Relaxed structures from a DFT study of SiCl2 adsorbed on W(110)

They can include metastable forms and reference structures, such as a clean host or a free molecule. Learned potentials proposed many of the starting structures, and made any amorphous part.

A slab (Cl2SiW64), relaxed in rev-vdW-DF2 with the first 32 atoms held:
67
Lattice="10.9878 0 0 -3.6626 10.3594 0 0 0 22.5" pbc="T T F"
W 0 0 6
W 2.747 0 6
W 5.494 0 6
W 8.241 0 6
W -0.916 2.59 6
W 1.831 2.59 6
W 4.578 2.59 6
W 7.325 2.59 6
W -1.831 5.18 6
W 0.916 5.18 6
W 3.663 5.18 6
W 6.41 5.18 6
W -2.747 7.769 6
W 0 7.769 6
W 2.747 7.769 6
W 5.494 7.769 6
W 0.916 1.295 8.243
W 3.663 1.295 8.243
W 6.41 1.295 8.243
W 9.156 1.295 8.243
W 0 3.885 8.243
W 2.747 3.885 8.243
W 5.494 3.885 8.243
W 8.241 3.885 8.243
W -0.916 6.475 8.243
W 1.831 6.475 8.243
W 4.578 6.475 8.243
W 7.325 6.475 8.243
W -1.831 9.064 8.243
W 0.916 9.064 8.243
W 3.663 9.064 8.243
W 6.41 9.064 8.243
W 2.738 0.012 10.495
W 5.484 0.005 10.495
W 8.238 0.002 10.486
W -0.906 2.584 10.488
W 1.844 2.584 10.496
W 4.583 2.594 10.486
W 7.33 2.589 10.486
W -1.827 5.175 10.487
W 0.916 5.181 10.485
W 3.66 5.184 10.491
W 6.408 5.177 10.495
W -0.002 7.772 10.49
W 2.745 7.774 10.489
W 5.49 7.774 10.495
W 8.238 7.754 10.468
W -3.658 10.353 10.494
W 6.436 1.3 12.643
W 9.141 1.289 12.642
W -0.002 3.906 12.647
W 2.755 3.921 12.64
W 5.51 3.899 12.643
W 7.327 6.472 12.65
W 6.386 9.053 12.644
W 0.899 1.323 12.717
W 3.693 1.33 12.733
W 8.251 3.887 12.656
W -0.908 6.456 12.655
W 1.836 6.485 12.659
W 4.58 6.481 12.666
W -1.837 9.016 12.681
W 0.922 9.045 12.653
W 3.649 9.062 12.663
Si -1.468 10.358 14.671
Cl 3.904 1.237 15.324
Cl 0.625 1.486 15.322

A slab (Cl2SiW64), relaxed in rev-vdW-DF2 with the first 32 atoms held:
67
Lattice="10.9878 0 0 -3.6626 10.3594 0 0 0 22.5" pbc="T T F"
W 0 0 6
W 2.747 0 6
W 5.494 0 6
W 8.241 0 6
W -0.916 2.59 6
W 1.831 2.59 6
W 4.578 2.59 6
W 7.325 2.59 6
W -1.831 5.18 6
W 0.916 5.18 6
W 3.663 5.18 6
W 6.41 5.18 6
W -2.747 7.769 6
W 0 7.769 6
W 2.747 7.769 6
W 5.494 7.769 6
W 0.916 1.295 8.243
W 3.663 1.295 8.243
W 6.41 1.295 8.243
W 9.156 1.295 8.243
W 0 3.885 8.243
W 2.747 3.885 8.243
W 5.494 3.885 8.243
W 8.241 3.885 8.243
W -0.916 6.475 8.243
W 1.831 6.475 8.243
W 4.578 6.475 8.243
W 7.325 6.475 8.243
W -1.831 9.064 8.243
W 0.916 9.064 8.243
W 3.663 9.064 8.243
W 6.41 9.064 8.243
W 2.74 0 10.496
W 5.478 -0.001 10.488
W 8.224 0.003 10.492
W -0.916 2.588 10.5
W 1.833 2.591 10.482
W 4.583 2.592 10.506
W 7.323 2.591 10.503
W -1.805 5.17 10.491
W 0.923 5.178 10.496
W 3.681 5.199 10.452
W 6.426 5.174 10.497
W -2.743 7.76 10.491
W -0.001 7.768 10.491
W 2.742 7.777 10.487
W 5.492 7.768 10.481
W 7.309 10.337 10.452
W 4.587 6.482 12.635
W 7.33 6.484 12.646
W 6.412 9.056 12.639
W 0.871 1.22 12.657
W 3.622 1.291 12.719
W 6.397 1.275 12.695
W 9.187 1.257 12.654
W 0.014 3.854 12.738
W 5.456 3.937 12.674
W 8.3 3.867 12.696
W 2.795 3.954 12.651
W -0.907 6.448 12.655
W 1.826 6.492 12.652
W -1.814 9.04 12.661
W 0.908 9.083 12.654
W 3.661 9.079 12.656
Si 1.841 2.587 14.453
Cl 6.738 3.001 14.585
Cl 1.846 2.579 16.524

A slab (Cl2SiW64), relaxed in rev-vdW-DF2 with the first 32 atoms held:
67
Lattice="10.9878 0 0 -3.6626 10.3594 0 0 0 22.5" pbc="T T F"
W 0 0 6
W 2.747 0 6
W 5.494 0 6
W 8.241 0 6
W -0.916 2.59 6
W 1.831 2.59 6
W 4.578 2.59 6
W 7.325 2.59 6
W -1.831 5.18 6
W 0.916 5.18 6
W 3.663 5.18 6
W 6.41 5.18 6
W -2.747 7.769 6
W 0 7.769 6
W 2.747 7.769 6
W 5.494 7.769 6
W 0.916 1.295 8.243
W 3.663 1.295 8.243
W 6.41 1.295 8.243
W 9.156 1.295 8.243
W 0 3.885 8.243
W 2.747 3.885 8.243
W 5.494 3.885 8.243
W 8.241 3.885 8.243
W -0.916 6.475 8.243
W 1.831 6.475 8.243
W 4.578 6.475 8.243
W 7.325 6.475 8.243
W -1.831 9.064 8.243
W 0.916 9.064 8.243
W 3.663 9.064 8.243
W 6.41 9.064 8.243
W 5.506 0.001 10.487
W 8.245 0.001 10.487
W -0.916 2.59 10.496
W 1.836 2.585 10.489
W 4.576 2.591 10.482
W 7.323 2.592 10.489
W 0.916 5.175 10.487
W 3.653 5.186 10.494
W 6.409 5.18 10.482
W 9.153 5.181 10.489
W 0.003 7.758 10.487
W 2.737 7.777 10.498
W 5.484 7.776 10.494
W 8.239 7.771 10.482
W -3.657 10.357 10.489
W -0.911 10.356 10.486
W 6.408 1.319 12.64
W 9.165 1.305 12.645
W -0.007 3.873 12.645
W 2.751 3.856 12.646
W -0.939 6.468 12.64
W 4.605 6.455 12.624
W 6.438 9.07 12.645
W 0.919 1.292 12.661
W 3.661 1.299 12.657
W 5.496 3.882 12.655
W 8.236 3.888 12.662
W 1.823 6.44 12.739
W 7.329 6.474 12.655
W -1.835 9.065 12.657
W 0.898 9.078 12.676
W 3.691 9.083 12.739
Si 1.771 8.457 14.886
Cl 2.005 6.262 15.287
Cl 3.917 8.972 15.288
